Relaxed point defects in HfSc2Ni4Si2Ge2 (Immm)

Each is one defect in a periodic cell, named by the atoms that it adds and removes. Nearby atoms may have rearranged, and its site needn't be the most stable one. Unless it was free, the lattice is the bulk crystal's, which may come from another functional.

One Sc vacancy (Ge16Hf8Ni32Sc15Si16), relaxed in r2SCAN:
87
Lattice="-7.6515 6.4544 0 15.3031 0 0 0 0 -12.7496" pbc="T T T"
Hf 1.9 0 -12.703
Hf 13.403 0 -12.703
Ge 0 1.937 -12.741
Ge 3.812 1.926 -12.745
Ge 11.491 1.926 -12.745
Ge -3.839 4.528 -12.745
Ge 3.839 4.528 -12.745
Ge 7.652 4.518 -12.741
Sc 5.731 3.193 -11.121
Sc 9.572 3.193 -11.121
Sc -1.921 3.261 -11.121
Sc 1.921 3.261 -11.121
Ni 0 1.275 -10.421
Ni 3.782 1.26 -10.423
Ni 7.652 1.256 -10.444
Ni 11.521 1.26 -10.423
Ni -3.87 5.195 -10.423
Ni 0 5.199 -10.444
Ni 3.87 5.195 -10.423
Ni 7.652 5.179 -10.421
Si 5.72 0 -9.988
Si 9.583 0 -9.988
Si 1.831 0 -9.865
Si 13.473 0 -9.865
Si 7.652 3.203 -9.163
Si 0 3.251 -9.163
Si -3.826 3.227 -9.136
Si 3.826 3.227 -9.136
Ni 5.731 1.948 -8.685
Ni 9.572 1.948 -8.685
Ni -1.905 1.985 -8.678
Ni 1.905 1.985 -8.678
Ni -1.921 4.506 -8.685
Ni 1.921 4.506 -8.685
Ni 5.747 4.469 -8.678
Ni 9.556 4.469 -8.678
Sc 3.821 0 -7.995
Sc 7.652 0 -8.011
Sc 11.482 0 -7.995
Ge 1.88 1.276 -6.405
Ge 5.738 1.292 -6.372
Ge 9.565 1.292 -6.372
Ge 13.423 1.276 -6.405
Hf -3.826 3.227 -6.373
Hf 0 3.225 -6.392
Hf 3.826 3.227 -6.373
Hf 7.652 3.229 -6.392
Ge -5.772 5.179 -6.405
Ge -1.913 5.163 -6.372
Ge 1.913 5.163 -6.372
Ge 5.772 5.179 -6.405
Sc 0 0 -4.783
Sc 3.805 0 -4.757
Sc 11.499 0 -4.757
Sc 7.652 0 -4.748
Ni -1.911 1.959 -4.071
Ni 1.911 1.959 -4.071
Ni 5.741 1.966 -4.068
Ni 9.562 1.966 -4.068
Ni -1.911 4.488 -4.068
Ni 1.911 4.488 -4.068
Ni 5.74 4.495 -4.071
Ni 9.563 4.495 -4.071
Si -3.826 3.227 -3.604
Si 0 3.227 -3.597
Si 3.826 3.227 -3.604
Si 7.652 3.228 -3.597
Si 1.903 0 -2.769
Si 5.733 0 -2.779
Si 9.57 0 -2.779
Si 13.401 0 -2.769
Ni 0 1.27 -2.312
Ni 3.819 1.266 -2.312
Ni 7.652 1.265 -2.317
Ni 11.484 1.266 -2.312
Ni -3.832 5.189 -2.312
Ni 0 5.189 -2.317
Ni 3.832 5.189 -2.312
Ni 7.652 5.185 -2.312
Sc -1.916 3.231 -1.623
Sc 1.916 3.231 -1.623
Sc 5.735 3.223 -1.623
Sc 9.568 3.223 -1.623
Hf 5.727 0 -0.006
Hf 9.576 0 -0.006
Ge 7.652 1.922 -0.004
Ge 0 4.533 -0.004

One Hf vacancy (Ge16Hf7Ni32Sc16Si16), relaxed in r2SCAN:
87
Lattice="-7.6515 6.4544 0 15.3031 0 0 0 0 -12.7496" pbc="T T T"
Sc -1.899 3.227 -11.109
Sc 1.899 3.227 -11.109
Sc 5.738 3.227 -11.125
Sc 9.565 3.227 -11.125
Ni 0 1.279 -10.42
Ni 3.836 1.265 -10.447
Ni 7.652 1.262 -10.433
Ni 11.468 1.265 -10.447
Ni -3.836 5.19 -10.447
Ni 0 5.175 -10.42
Ni 3.836 5.19 -10.447
Ni 7.652 5.192 -10.433
Si 1.916 0.003 -9.97
Si 13.387 0.003 -9.97
Si -1.916 6.452 -9.97
Si 1.916 6.452 -9.97
Si 7.652 3.227 -9.153
Si 3.829 3.227 -9.15
Si 11.474 3.227 -9.15
Si 0 3.227 -9.048
Ni -1.929 1.955 -8.701
Ni 1.929 1.955 -8.701
Ni 5.742 1.961 -8.684
Ni 9.561 1.961 -8.684
Ni -1.929 4.499 -8.701
Ni 1.929 4.499 -8.701
Ni 5.742 4.493 -8.684
Ni 9.561 4.493 -8.684
Sc 0 0.022 -7.992
Sc 3.826 0 -7.987
Sc 11.477 0 -7.987
Sc 0 6.433 -7.992
Ge 5.739 1.264 -6.375
Ge 9.564 1.264 -6.375
Ge 1.813 1.385 -6.375
Ge 13.49 1.385 -6.375
Hf 3.851 3.227 -6.375
Hf 7.652 3.227 -6.375
Hf 11.453 3.227 -6.375
Ge -1.813 5.069 -6.375
Ge 1.813 5.069 -6.375
Ge -5.739 5.191 -6.375
Ge 5.739 5.191 -6.375
Sc 0 0.022 -4.758
Sc 3.826 0 -4.762
Sc 11.477 0 -4.762
Sc 0 6.433 -4.758
Ni 5.742 1.961 -4.066
Ni 9.561 1.961 -4.066
Ni 5.742 4.493 -4.066
Ni 9.561 4.493 -4.066
Ni -1.929 1.955 -4.048
Ni 1.929 1.955 -4.048
Ni -1.929 4.499 -4.048
Ni 1.929 4.499 -4.048
Si 0 3.227 -3.701
Si 3.829 3.227 -3.6
Si 7.652 3.227 -3.596
Si 11.474 3.227 -3.6
Si 1.916 0.003 -2.779
Si 13.387 0.003 -2.779
Si -1.916 6.452 -2.779
Si 1.916 6.452 -2.779
Ni 0 1.279 -2.33
Ni 3.836 1.265 -2.303
Ni 7.652 1.262 -2.316
Ni 11.468 1.265 -2.303
Ni -3.836 5.19 -2.303
Ni 0 5.175 -2.33
Ni 3.836 5.19 -2.303
Ni 7.652 5.192 -2.316
Sc -1.899 3.227 -1.641
Sc 1.899 3.227 -1.641
Sc 5.738 3.227 -1.625
Sc 9.565 3.227 -1.625
Hf 1.917 0.003 0
Hf 13.386 0.003 0
Ge 0 1.932 0
Ge 3.824 1.936 0
Ge 7.652 1.926 0
Ge 11.479 1.936 0
Ge -3.824 4.519 0
Ge 0 4.522 0
Ge 3.824 4.519 0
Ge 7.652 4.529 0
Hf -1.917 6.451 0
Hf 1.917 6.451 0

One Ni vacancy (Ge16Hf8Ni31Sc16Si16), relaxed in r2SCAN:
87
Lattice="-7.6515 6.4544 0 15.3031 0 0 0 0 -12.7496" pbc="T T T"
Ge -3.804 4.504 -12.742
Ge 0 4.484 -12.742
Ge 3.804 4.504 -12.742
Ge 7.652 4.541 -12.745
Hf -1.897 6.436 -12.745
Hf 1.897 6.436 -12.745
Sc -1.896 3.163 -11.099
Sc 1.896 3.163 -11.099
Sc 5.738 3.233 -11.132
Sc 9.565 3.233 -11.132
Ni 7.652 1.247 -10.44
Ni 3.816 1.275 -10.435
Ni 11.487 1.275 -10.435
Ni 0 5.133 -10.425
Ni -3.804 5.187 -10.439
Ni 3.804 5.187 -10.439
Ni 7.652 5.253 -10.448
Si 1.909 0.029 -10.007
Si 13.394 0.029 -10.007
Si -1.91 6.448 -9.974
Si 1.91 6.448 -9.974
Si 7.652 3.236 -9.165
Si -3.844 3.248 -9.142
Si 0 3.196 -9.079
Si 3.844 3.248 -9.142
Ni -1.953 1.985 -8.654
Ni 1.953 1.985 -8.654
Ni 5.747 1.964 -8.694
Ni 9.556 1.964 -8.694
Ni -1.916 4.499 -8.675
Ni 1.916 4.499 -8.675
Ni 5.754 4.51 -8.711
Ni 9.549 4.51 -8.711
Sc 0 0.105 -8.061
Sc 3.82 0.008 -8.008
Sc 11.483 0.008 -8.008
Sc 0 6.437 -7.998
Ge 1.928 1.308 -6.361
Ge 5.744 1.296 -6.375
Ge 9.56 1.296 -6.375
Ge 13.375 1.308 -6.361
Hf 0 3.23 -6.364
Hf 3.849 3.236 -6.369
Hf 7.652 3.238 -6.394
Hf 11.454 3.236 -6.369
Ge -5.755 5.179 -6.394
Ge -1.918 5.156 -6.367
Ge 1.918 5.156 -6.367
Ge 5.755 5.179 -6.394
Sc 0 0.013 -4.76
Sc 7.652 -0.001 -4.747
Sc -3.824 6.45 -4.748
Sc 3.824 6.45 -4.748
Ni -1.917 1.963 -4.062
Ni 1.917 1.963 -4.062
Ni 5.74 1.962 -4.062
Ni 9.563 1.962 -4.062
Ni -1.916 4.497 -4.053
Ni 1.916 4.497 -4.053
Ni 5.74 4.495 -4.075
Ni 9.564 4.495 -4.075
Si -3.829 3.23 -3.599
Si 0 3.231 -3.609
Si 3.829 3.23 -3.599
Si 7.652 3.228 -3.611
Si 5.739 0.001 -2.77
Si 9.564 0.001 -2.77
Si -5.74 6.452 -2.784
Si 5.74 6.452 -2.784
Ni 0 1.27 -2.332
Ni 3.827 1.265 -2.316
Ni 7.652 1.27 -2.315
Ni 11.476 1.265 -2.316
Ni -3.825 5.188 -2.303
Ni 0 5.19 -2.304
Ni 3.825 5.188 -2.303
Ni 7.652 5.186 -2.322
Sc -1.906 3.205 -1.625
Sc 1.906 3.205 -1.625
Sc 5.744 3.232 -1.629
Sc 9.559 3.232 -1.629
Ge 0 1.872 -0.015
Ge 3.843 1.923 -0.003
Ge 7.652 1.927 -0.001
Ge 11.46 1.923 -0.003
Hf -5.708 6.438 -0.031
Hf 5.708 6.438 -0.031

One Ge vacancy (Ge15Hf8Ni32Sc16Si16), relaxed in r2SCAN:
87
Lattice="-7.6515 6.4544 0 15.3031 0 0 0 0 -12.7496" pbc="T T T"
Sc -1.863 3.197 -11.131
Sc 1.863 3.197 -11.131
Sc 5.725 3.214 -11.126
Sc 9.579 3.214 -11.126
Ni 7.652 5.23 -10.482
Ni 0 1.277 -10.37
Ni 3.83 1.271 -10.432
Ni 7.652 1.278 -10.433
Ni 11.473 1.271 -10.432
Ni -3.82 5.194 -10.449
Ni 0 5.194 -10.435
Ni 3.82 5.194 -10.449
Si 1.92 0.018 -9.991
Si 5.74 0.007 -9.981
Si 9.563 0.007 -9.981
Si 13.383 0.018 -9.991
Si -3.819 3.238 -9.155
Si 3.819 3.238 -9.155
Si 7.652 3.25 -9.157
Si 0 3.242 -9.135
Ni -1.916 1.968 -8.675
Ni 1.916 1.968 -8.675
Ni 5.739 1.972 -8.691
Ni 9.565 1.972 -8.691
Ni -1.914 4.501 -8.691
Ni 1.914 4.501 -8.691
Ni 5.739 4.508 -8.705
Ni 9.564 4.508 -8.705
Sc 3.827 0.006 -8.003
Sc 7.652 0.008 -8.001
Sc 11.476 0.006 -8.003
Sc 7.652 6.451 -8.002
Ge 1.913 1.296 -6.375
Ge 5.738 1.307 -6.375
Ge 9.565 1.307 -6.375
Ge 13.39 1.296 -6.375
Hf -3.825 3.232 -6.375
Hf 0 3.224 -6.375
Hf 3.825 3.232 -6.375
Hf 7.652 3.234 -6.375
Ge -5.736 5.16 -6.375
Ge -1.911 5.163 -6.375
Ge 1.911 5.163 -6.375
Ge 5.736 5.16 -6.375
Sc 3.827 0.006 -4.746
Sc 7.652 0.008 -4.749
Sc 11.476 0.006 -4.746
Sc 7.652 6.451 -4.747
Ni -1.916 1.968 -4.075
Ni 1.916 1.968 -4.075
Ni 5.739 1.972 -4.058
Ni 9.565 1.972 -4.058
Ni -1.914 4.501 -4.059
Ni 1.914 4.501 -4.059
Ni 5.739 4.508 -4.044
Ni 9.564 4.508 -4.044
Si -3.819 3.238 -3.594
Si 0 3.242 -3.615
Si 3.819 3.238 -3.594
Si 7.652 3.25 -3.592
Si 1.92 0.018 -2.758
Si 5.74 0.007 -2.769
Si 9.563 0.007 -2.769
Si 13.383 0.018 -2.758
Ni 0 1.277 -2.379
Ni 3.83 1.271 -2.317
Ni 7.652 1.278 -2.317
Ni 11.473 1.271 -2.317
Ni -3.82 5.194 -2.301
Ni 0 5.194 -2.314
Ni 3.82 5.194 -2.301
Ni 7.652 5.23 -2.268
Sc -1.863 3.197 -1.618
Sc 1.863 3.197 -1.618
Sc 5.725 3.214 -1.624
Sc 9.579 3.214 -1.624
Ge 3.785 1.912 0
Ge 7.652 1.923 0
Ge 11.518 1.912 0
Ge -3.81 4.513 0
Ge 0 4.452 0
Ge 3.81 4.513 0
Ge 7.652 4.49 0
Hf -5.741 6.397 0
Hf -1.888 6.435 0
Hf 1.888 6.435 0
Hf 5.741 6.397 0

One Si vacancy (Ge16Hf8Ni32Sc16Si15), relaxed in r2SCAN:
87
Lattice="-7.6515 6.4544 0 15.3031 0 0 0 0 -12.7496" pbc="T T T"
Hf 1.913 0 -11.472
Sc -1.913 3.227 -11.139
Sc 5.739 3.227 -11.139
Sc 9.564 3.159 -11.118
Sc 1.913 3.295 -11.118
Ni 7.643 1.266 -10.454
Ni 11.486 1.266 -10.454
Ni -0.009 5.189 -10.454
Ni 3.834 5.189 -10.454
Ni -0.064 1.292 -10.433
Ni 3.89 1.292 -10.433
Ni -3.761 5.163 -10.433
Ni 7.587 5.163 -10.433
Si 5.744 0 -9.975
Si 9.564 0 -9.997
Si 13.385 0 -9.975
Si -0.001 3.231 -9.149
Si 3.827 3.231 -9.149
Si 7.651 3.223 -9.149
Si 11.478 3.223 -9.149
Ni 9.564 1.935 -8.698
Ni -1.925 1.969 -8.677
Ni 1.913 1.997 -8.722
Ni 5.751 1.969 -8.677
Ni -1.901 4.485 -8.677
Ni 1.913 4.519 -8.698
Ni 5.727 4.485 -8.677
Ni 9.564 4.457 -8.722
Sc 0.106 0 -8.116
Sc 3.72 0 -8.116
Sc 7.654 0 -8.008
Sc 11.475 0 -8.008
Ge 1.913 1.302 -6.402
Ge 5.72 1.28 -6.399
Ge 9.564 1.297 -6.38
Ge 13.409 1.28 -6.399
Hf -3.819 3.223 -6.384
Hf -0.007 3.231 -6.384
Hf 3.833 3.231 -6.384
Hf 7.645 3.223 -6.384
Ge -5.739 5.153 -6.402
Ge -1.931 5.175 -6.399
Ge 1.913 5.157 -6.38
Ge 5.757 5.175 -6.399
Sc 0.017 0 -4.757
Sc 3.809 0 -4.757
Sc 7.641 0 -4.763
Sc 11.488 0 -4.763
Ni 1.913 1.949 -4.067
Ni -1.923 1.964 -4.096
Ni 5.749 1.964 -4.096
Ni 9.564 1.965 -4.071
Ni -1.903 4.491 -4.096
Ni 1.913 4.489 -4.071
Ni 5.729 4.491 -4.096
Ni 9.564 4.506 -4.067
Si -3.821 3.226 -3.612
Si -0.004 3.229 -3.612
Si 3.83 3.229 -3.612
Si 7.647 3.226 -3.612
Si 5.736 0 -2.785
Si 9.564 0 -2.797
Si 13.393 0 -2.785
Si 1.913 0 -2.705
Ni -0.009 1.276 -2.355
Ni 3.835 1.276 -2.355
Ni -3.817 5.179 -2.355
Ni 7.642 5.179 -2.355
Ni 7.652 1.266 -2.325
Ni 11.477 1.266 -2.325
Ni 0 5.189 -2.325
Ni 3.826 5.189 -2.325
Sc -1.913 3.227 -1.632
Sc 1.913 3.202 -1.634
Sc 5.739 3.227 -1.632
Sc 9.564 3.253 -1.634
Hf 5.75 0 -0.001
Hf 9.564 0 -0.029
Hf 13.379 0 -0.001
Ge 0.065 1.868 -0.026
Ge 3.76 1.868 -0.026
Ge 7.655 1.95 -0.021
Ge 11.474 1.95 -0.021
Ge 0.003 4.504 -0.021
Ge 3.823 4.504 -0.021
Ge -3.891 4.586 -0.026
Ge 7.717 4.586 -0.026
